Relaxed surfaces of Ti13N7Sn8 (R-3m)

Miller indices refer to the conventional cell with roughly a = 3.1 Å, c = 145.9 Å. A slab's termination, or an adsorbate's site, needn't be the most stable one. Unless it was free, the lattice is the bulk crystal's, which may come from another functional.

A (0001) slab (7 N, 8 Sn and 13 Ti atoms), relaxed in r2SCAN with the first 22 atoms held:
28
Lattice="3.1432 0 0 -1.5716 2.7221 0 0 0 60.4245" pbc="T T F"
Ti 0 0 11.79
Sn 0 1.815 14.091
Ti 0 0 16.396
N 1.572 0.907 17.457
Ti 0 1.815 18.517
Sn 0 0 20.82
Ti 0 1.815 23.126
N 1.572 0.907 24.183
Ti 0 0 25.241
Sn 0 1.815 27.547
Ti 0 0 29.849
N 1.572 0.907 30.91
Ti 0 1.815 31.971
Sn 0 0 34.276
Ti 0 1.815 36.577
N 1.572 0.907 37.641
Ti 0 0 38.723
Sn 0 1.815 41.017
Sn 0 1.815 43.968
Ti 0 0 46.259
N 1.572 0.907 47.31
Ti 0 1.815 48.521
Sn 0 0 7.173
Ti 0 1.815 9.658
N 1.572 0.907 10.707
N 0 0 49.754
Ti 1.572 0.907 50.757
Sn 0 1.815 53.253
